Relaxed point defects in GdCu5Al7 (Imm2)

Each is one defect in a periodic cell, named by the atoms that it adds and removes. Nearby atoms may have rearranged, and its site needn't be the most stable one. Unless it was free, the lattice is the bulk crystal's, which may come from another functional.

One Gd vacancy (Al28Cu20Gd3, net moment 7.5 μB), relaxed in r2SCAN:
51
Lattice="5.0772 0 8.6381 5.0772 0 -8.6381 -5.0772 8.6943 0" pbc="T T T"
Al 2.539 4.347 -7.308
Cu 3.783 2.156 -6.49
Cu 1.295 6.539 -6.49
Al 5.077 0 -5.768
Al 5.077 2.499 -4.391
Al 0 6.195 -4.391
Gd 2.539 4.347 -4.317
Al 2.532 1.321 -4.246
Al 2.546 7.373 -4.246
Al 5.077 0 -3.027
Al 0 4.339 -2.352
Al 5.077 4.355 -2.352
Cu 1.279 2.211 -2.183
Cu 3.82 2.194 -2.167
Cu 6.334 2.194 -2.167
Cu -1.257 6.5 -2.167
Cu 1.257 6.5 -2.167
Cu 3.798 6.484 -2.183
Cu 2.563 0 -1.996
Cu 7.592 0 -1.996
Al 2.539 4.347 -1.286
Al 2.5 1.751 -0.072
Al 7.654 1.751 -0.072
Al -2.577 6.944 -0.072
Al 2.577 6.944 -0.072
Gd 5.077 0 0.009
Al 0 2.878 0.051
Al 5.077 3.072 0.072
Al 0 5.622 0.072
Al 5.077 5.816 0.051
Al 2.539 4.347 1.33
Al 2.554 0 1.971
Al 7.6 0 1.971
Cu 1.295 2.156 2.148
Cu 3.806 2.159 2.144
Cu 6.348 2.159 2.144
Cu -1.271 6.536 2.144
Cu 1.271 6.536 2.144
Cu 3.783 6.539 2.148
Cu 0 4.331 2.341
Cu 5.077 4.364 2.341
Al 5.077 0 3.102
Al 5.077 2.512 4.277
Gd 2.539 4.347 4.321
Al 0 6.183 4.277
Al 2.546 1.321 4.392
Al 2.532 7.373 4.392
Al 5.077 0 5.889
Cu 3.798 2.211 6.455
Cu 1.279 6.484 6.455
Al 2.539 4.347 7.352

One Cu vacancy (Al28Cu19Gd4), relaxed in r2SCAN:
51
Lattice="5.0772 0 8.6381 5.0772 0 -8.6381 -5.0772 8.6943 0" pbc="T T T"
Al 2.536 4.344 -7.303
Cu 3.794 2.155 -6.494
Cu 1.276 6.544 -6.488
Al 5.065 0.004 -5.605
Al 5.099 2.512 -4.351
Al 0 6.184 -4.37
Gd 2.553 4.347 -4.311
Al 2.554 1.325 -4.242
Al 2.542 7.385 -4.234
Al 5.097 0.014 -2.959
Al 0.004 4.347 -2.363
Al 5.135 4.286 -2.343
Cu 1.267 2.198 -2.175
Cu 3.852 2.18 -2.161
Cu -1.257 6.503 -2.168
Cu 1.267 6.509 -2.167
Cu 3.826 6.464 -2.17
Cu 2.545 0.006 -1.96
Cu 7.615 0.007 -1.967
Al 2.562 4.337 -1.298
Al 2.537 1.82 -0.059
Al 7.554 1.837 -0.133
Al -2.541 6.864 -0.054
Al 2.537 6.87 -0.06
Gd 10.138 0.007 0.006
Gd -0.013 8.68 0.024
Al -0.021 3.021 0.067
Al 5.052 3.017 0.082
Al -0.011 5.665 0.065
Al 5.072 5.665 0.071
Al 2.546 4.339 1.337
Al 2.535 0.008 1.978
Al 7.611 0.012 1.95
Cu 1.267 2.157 2.147
Cu 6.35 2.152 2.14
Cu 1.276 6.542 2.147
Cu 3.795 6.544 2.148
Cu 3.79 2.154 2.159
Cu -1.275 6.549 2.152
Cu -0.006 4.349 2.346
Cu 5.078 4.348 2.355
Al 5.069 0.009 3.033
Al 5.071 2.521 4.267
Gd 2.543 4.36 4.315
Al 0.002 6.172 4.27
Al 2.512 1.344 4.436
Al 2.552 7.38 4.394
Al 5.056 0.01 5.666
Cu 3.803 2.204 6.464
Cu 1.263 6.498 6.464
Al 2.564 4.348 7.335

One Al vacancy (Al27Cu20Gd4, net moment 0.1 μB), relaxed in r2SCAN:
51
Lattice="5.0772 0 8.6381 5.0772 0 -8.6381 -5.0772 8.6943 0" pbc="T T T"
Gd 0 8.686 -8.628
Al 2.549 4.347 -7.316
Cu 3.802 2.158 -6.478
Cu 1.269 6.544 -6.503
Al 5.077 0.037 -5.598
Al 0 6.2 -4.372
Al 5.077 2.627 -4.311
Gd 2.497 4.347 -4.337
Al 2.57 1.328 -4.244
Al 2.57 7.366 -4.244
Al 5.077 0.021 -2.971
Al 0 4.347 -2.339
Cu 1.27 2.199 -2.175
Cu 3.83 2.199 -2.174
Cu 6.324 2.199 -2.174
Cu -1.27 6.495 -2.175
Cu 1.27 6.495 -2.175
Cu 3.83 6.495 -2.174
Cu 2.539 0 -1.958
Cu 7.616 0 -1.958
Al 2.685 4.347 -1.332
Al 2.544 1.838 -0.063
Al 7.61 1.838 -0.063
Al -2.544 6.857 -0.063
Al 2.544 6.857 -0.063
Gd 5.077 0.008 0.01
Al 5.077 3.047 -0.015
Al 5.077 5.647 -0.015
Al 0 3.03 0.077
Al 0 5.664 0.077
Al 2.528 4.347 1.322
Al 2.539 0 1.956
Al 7.616 0 1.956
Cu 3.808 2.15 2.135
Cu 6.346 2.15 2.135
Cu 3.808 6.544 2.135
Cu 1.275 2.158 2.16
Cu -1.275 6.537 2.16
Cu 1.275 6.537 2.16
Cu 5.077 4.347 2.333
Cu 0 4.347 2.393
Al 0 8.657 3.04
Al 5.077 2.494 4.266
Gd 2.58 4.347 4.301
Al 0 6.067 4.327
Al 2.508 1.328 4.394
Al 2.508 7.366 4.394
Al 0 8.673 5.667
Cu 3.807 2.199 6.463
Cu 1.247 6.495 6.464
Al 2.392 4.347 7.306
